Relaxed point defects in AsSbGa2 (I-42d)

Each is one defect in a periodic cell, named by the atoms that it adds and removes. Nearby atoms may have rearranged, and its site needn't be the most stable one. Unless it was free, the lattice is the bulk crystal's, which may come from another functional.

One interstitial H atom (As8Ga16HSb8), relaxed in r2SCAN+rVV10 with the lattice free:
33
Lattice="5.9526 5.9301 -0.0576 5.9142 -5.8918 -0.0153 -17.7273 -0.0153 -11.6807" pbc="T T T"
Sb -8.849 -2.914 -11.68
As -11.811 0.022 -11.7
Ga -7.193 -1.334 -10.355
Ga -10.36 1.486 -10.354
Ga -10.51 -4.378 -10.226
Ga -13.146 -1.455 -10.219
As -5.603 -2.684 -9.056
Sb -8.855 -0.003 -8.776
Sb -3.001 -0.018 -8.841
As -5.902 2.987 -8.801
H -6.8 -3.532 -8.25
Ga -4.394 -1.569 -7.263
Ga -7.386 1.648 -7.337
Ga -4.438 4.327 -7.345
Ga -1.731 1.488 -7.139
As -2.94 -2.946 -5.849
Sb -5.955 0.012 -5.843
Sb 0 0.013 -5.834
As -3.068 2.993 -5.773
Ga -1.632 -1.465 -4.364
Ga 1.652 1.528 -4.437
Ga -1.628 4.47 -4.415
Ga -4.377 1.489 -4.32
As 2.953 0.041 -2.954
Sb 0.04 3.018 -2.99
Sb -0.063 -2.94 -2.855
As -2.98 0.018 -2.917
Ga 4.459 -4.491 -1.572
Ga 1.469 -1.289 -1.475
Ga 7.416 -1.277 -1.493
Ga 4.414 1.362 -1.462
As 5.908 -5.793 -0.077
Sb 3.002 -2.91 -0.064
